Relaxed surfaces of BiInSe2 (C2/m)

Miller indices refer to the conventional cell with roughly a = 17.7 Å, b = 4.2 Å, c = 6.9 Å, beta = 94.2°. A slab's termination, or an adsorbate's site, needn't be the most stable one. Unless it was free, the lattice is the bulk crystal's, which may come from another functional.

A (20-1) slab (6 Bi, 6 In and 12 Se atoms), relaxed in r2SCAN+rVV10 with the first 8 atoms held:
24
Lattice="4.1156 0 0 2.0578 10.9631 0 0 0 28.8218" pbc="T T F"
Bi 4.116 6.129 12.574
In 0 0 13.513
Se 2.058 1.875 13.523
Se 4.116 9.088 13.502
Bi 2.058 4.834 14.451
Se 2.058 7.083 16.122
In 4.116 8.931 16.185
Se 2.058 10.779 16.247
Bi 4.116 10.473 7.187
Se 2.058 5.749 7.551
Se 2.058 2.098 8.057
In 4.116 4.301 8.233
Bi 2.058 9.092 8.948
Se 4.116 0.16 10.76
In 2.058 1.997 10.822
Se 4.116 3.848 10.843
Bi 4.116 2.615 17.256
Se 4.116 5.091 18.512
Se 4.116 8.75 18.89
In 2.058 6.993 18.99
Bi 2.058 1.268 19.125
In 4.116 4.693 21.095
Se 2.058 2.804 21.31
Se 2.058 6.424 21.625

A (10-1) slab (8 Bi, 8 In and 16 Se atoms), relaxed in r2SCAN+rVV10 with the first 14 atoms held:
32
Lattice="4.1156 0 0 0 18.6449 0 0 0 28.0271" pbc="T T F"
Se 2.058 7.534 11.312
Bi 2.058 13.745 11.329
Se 2.058 16.846 11.37
Se 0 0.608 13.515
Se 0 9.941 13.457
Bi 0 13.042 13.498
In 2.058 8.142 13.985
In 2.058 17.464 13.985
Bi 0 3.242 14.471
Se 0 6.343 14.512
Se 0 15.676 14.454
Bi 2.058 2.539 16.64
Se 2.058 18.083 16.599
Se 2.058 8.75 16.657
Se 0 3.273 7.396
In 2.058 1.524 8.111
Se 0 18.336 8.108
Bi 0 5.338 9.112
Se 2.058 11.066 10.07
Se 2.058 1.841 10.697
In 0 18.596 10.785
In 0 9.527 10.926
Bi 2.058 4.626 11.229
In 0 16.064 17.092
In 0 7.02 17.167
Bi 2.058 11.47 17.312
Se 2.058 5.285 17.772
Se 2.058 14.656 18.048
Bi 0 10.886 19.473
Se 0 8.174 19.71
In 2.058 6.072 20.373
Se 0 5.118 21.552
